Relaxed crystal structures

LiGa2PS2 (Cmc21), relaxed in r2SCANh:
{"group": "Cmc2_1", "cell": {"a": 3.769, "b": 20.33, "c": 6.286}, "sites": [["Li", "4a", 0, 0.0559, 0], ["Ga", "4a", 0, 0.6156, 0.5014], ["Ga", "4a", 0, 0.7218, -0.0185], ["P", "4a", 0, 0.7218, 0.3572], ["S", "4a", 0, 0.0598, 0.3878], ["S", "4a", 0, 0.6159, 0.864]]}

LiGaAl3P3S2 (Cmc21), relaxed in r2SCANh:
{"group": "Cmc2_1", "cell": {"a": 3.81, "b": 33.688, "c": 6.309}, "sites": [["Li", "4a", 0, 0.0341, 0], ["Al", "4a", 0, 0.5683, 0.5035], ["Ga", "4a", 0, 0.6338, 0.9821], ["Al", "4a", 0, 0.1668, 0.4801], ["Al", "4a", 0, 0.2333, 0.9809], ["P", "4a", 0, 0.6328, 0.3572], ["P", "4a", 0, 0.1672, 0.8559], ["P", "4a", 0, 0.233, 0.3557], ["S", "4a", 0, 0.0364, 0.3912], ["S", "4a", 0, 0.5696, 0.861]]}

LiGaAl3P3Se2 (Cmc21), relaxed in r2SCANh:
{"group": "Cmc2_1", "cell": {"a": 3.87, "b": 34.666, "c": 6.384}, "sites": [["Li", "4a", 0, 0.0341, 0], ["Al", "4a", 0, 0.5734, 0.5083], ["Ga", "4a", 0, 0.6389, 1.0046], ["Al", "4a", 0, 0.1693, 0.5021], ["Al", "4a", 0, 0.2344, 1.0023], ["P", "4a", 0, 0.6371, 0.3767], ["P", "4a", 0, 0.1702, 0.876], ["P", "4a", 0, 0.2337, 0.376], ["Se", "4a", 0, 0.0379, 0.3946], ["Se", "4a", 0, 0.5734, 0.8797]]}

GaAl3P2S3 (P21), relaxed in r2SCANh:
{"group": "P2_1", "cell": {"a": 6.605, "b": 6.205, "c": 10.003, "beta": 109.25}, "sites": [["Al", "2a", 0.9322, 0, 0.1888], ["Al", "2a", 0.7438, 0.002, 0.8118], ["Ga", "2a", 0.5312, -0.0064, 0.403], ["Al", "2a", 0.1275, -0.0095, 0.601], ["P", "2a", 0.5299, 0.3721, 0.3914], ["P", "2a", 0.1376, 0.3709, 0.6076], ["S", "2a", 0.312, 0.375, 0], ["S", "2a", 0.9381, 0.3713, 0.2014], ["S", "2a", 0.7368, 0.3719, 0.7982]]}

Ga2Al5P5S3 (Pmc21), relaxed in r2SCANh:
{"group": "Pmc2_1", "cell": {"a": 15.226, "b": 6.641, "c": 6.27}, "sites": [["Al", "4c", 0.1168, 0.8402, 0], ["Ga", "4c", 0.2472, 0.3332, 0.9934], ["Al", "4c", 0.3716, 0.8306, 0.99], ["Al", "2b", 0.5, 0.3324, 0.9906], ["P", "4c", 0.2427, 0.3329, 0.3696], ["P", "4c", 0.3729, 0.8337, 0.3668], ["P", "2b", 0.5, 0.3326, 0.3669], ["S", "2a", 0, 0.3092, 0.3746], ["S", "4c", 0.1245, 0.8381, 0.3678]]}

Ga2Al5P5S3 (Cmc21), relaxed in r2SCANh:
{"group": "Cmc2_1", "cell": {"a": 15.178, "b": 13.301, "c": 6.266}, "sites": [["Al", "8b", 0.1161, 0.8341, 0.011], ["Al", "8b", 0.2449, 0.0859, 0], ["Ga", "8b", 0.3707, 0.8358, 0.0048], ["Al", "4a", 0.5, 0.0813, -0.0022], ["S", "4a", 0, 0.0848, 0.3984], ["S", "8b", 0.1239, 0.8294, 0.3802], ["P", "8b", 0.2431, 0.0823, 0.378], ["P", "8b", 0.3734, 0.8329, 0.3806], ["P", "4a", 0.5, 0.0869, 0.3758]]}

Ga2Al3P3Se3 (Pmc21), relaxed in r2SCANh:
{"group": "Pmc2_1", "cell": {"a": 11.596, "b": 6.706, "c": 6.355}, "sites": [["Al", "4c", 0.1619, 0.8323, 0], ["Ga", "4c", 0.3379, 0.3375, 1.0068], ["Al", "2b", 0.5, 0.8325, 1.0035], ["P", "4c", 0.332, 0.3321, 0.3797], ["P", "2b", 0.5, 0.8341, 0.378], ["Se", "2a", 0, 0.3269, 0.3665], ["Se", "4c", 0.1629, 0.8248, 0.3825]]}

Ga2Al6P6S3 (Cmc21), relaxed in r2SCANh:
{"group": "Cmc2_1", "cell": {"a": 34.326, "b": 6.649, "c": 6.281}, "sites": [["Al", "8b", 0.0519, 0.8406, 0], ["Ga", "8b", 0.1098, 0.3335, 0.9933], ["Al", "8b", 0.1647, 0.8309, 0.9901], ["Al", "8b", 0.222, 0.3327, 0.9905], ["P", "8b", 0.1076, 0.3329, 0.3694], ["P", "8b", 0.1656, 0.8336, 0.3666], ["P", "8b", 0.2215, 0.3327, 0.3666], ["S", "4a", 0, 0.3084, 0.3753], ["S", "8b", 0.0554, 0.8382, 0.3674]]}

Ga4Al4P6S3 (Cmc21), relaxed in r2SCANh:
{"group": "Cmc2_1", "cell": {"a": 34.263, "b": 6.637, "c": 6.277}, "sites": [["Al", "8b", 0.0519, 0.8407, 0], ["Ga", "8b", 0.1101, 0.3332, 0.9933], ["Ga", "8b", 0.1646, 0.831, 0.9916], ["Al", "8b", 0.2221, 0.3327, 0.9911], ["P", "8b", 0.1077, 0.3328, 0.3693], ["P", "8b", 0.1657, 0.8345, 0.3671], ["P", "8b", 0.2213, 0.3324, 0.3669], ["S", "4a", 0, 0.3087, 0.3743], ["S", "8b", 0.0555, 0.8377, 0.3674]]}

Ga4Al2P4S3 (Cmc21), relaxed in r2SCANh:
{"group": "Cmc2_1", "cell": {"a": 26.529, "b": 6.616, "c": 6.255}, "sites": [["Al", "8b", 0.067, 0.8402, 0], ["Ga", "8b", 0.1425, 0.3328, 0.9932], ["Ga", "8b", 0.2128, 0.83, 0.9912], ["P", "8b", 0.1392, 0.3326, 0.3695], ["P", "8b", 0.2143, 0.8348, 0.3671], ["S", "4a", 0, 0.3102, 0.3741], ["S", "8b", 0.0717, 0.8372, 0.368]]}

Ga4Al2P4S3 (Cmc21), relaxed in HSE06:
{"group": "Cmc2_1", "cell": {"a": 26.622, "b": 6.649, "c": 6.272}, "sites": [["Al", "8b", 0.0671, 0.8414, 0], ["Ga", "8b", 0.1425, 0.3329, 0.9929], ["Ga", "8b", 0.2127, 0.8301, 0.9909], ["P", "8b", 0.1391, 0.3325, 0.3697], ["P", "8b", 0.2144, 0.8347, 0.3672], ["S", "4a", 0, 0.3072, 0.3752], ["S", "8b", 0.072, 0.8378, 0.3674]]}

Al2S3 (I41/amd), relaxed in r2SCANh:
{"group": "I4_1/amd", "origin": 2, "cell": {"a": 7.037, "c": 29.917}, "sites": [["Al", "8e", 0, 0.25, 0.2047], ["Al", "8c", 0, 0, 0], ["Al", "16h", 0, 0.9797, 0.3317], ["S", "16h", 0, 0.9928, 0.2504], ["S", "16h", 0, 0.0132, 0.0779], ["S", "16h", 0, 0.0192, 0.4131]]}

Ga4Al2P4S3 (Imm2), relaxed in r2SCANh:
{"group": "Imm2", "cell": {"a": 26.551, "b": 3.796, "c": 5.42}, "sites": [["Al", "4c", 0.5667, 0, 0], ["Ga", "4c", 0.1423, 0, 0.9905], ["Ga", "4c", 0.7129, 0, 0.9836], ["P", "4c", 0.6392, 0, 0.7418], ["P", "4c", 0.2141, 0, 0.7374], ["S", "2b", 0, 0.5, 0.266], ["S", "4c", 0.0706, 0, 0.7459]]}

Ga4Al2P4S3 (Pmn21), relaxed in r2SCANh:
{"group": "Pmn2_1", "cell": {"a": 3.792, "b": 26.549, "c": 5.43}, "sites": [["Al", "2a", 0, 0.0373, -0.0119], ["Al", "2a", 0, 0.1714, 0], ["Ga", "2a", 0, 0.7534, 0.9904], ["Ga", "2a", 0, 0.3176, 0.9838], ["Ga", "2a", 0, 0.6089, 0.985], ["Ga", "2a", 0, 0.4635, 0.9852], ["P", "2a", 0, 0.2439, 0.7419], ["P", "2a", 0, 0.6816, 0.7374], ["P", "2a", 0, 0.3907, 0.7378], ["P", "2a", 0, 0.5362, 0.7377], ["S", "2a", 0, 0.9683, 0.7326], ["S", "2a", 0, 0.1051, 0.7631], ["S", "2a", 0, 0.8251, 0.7458]]}
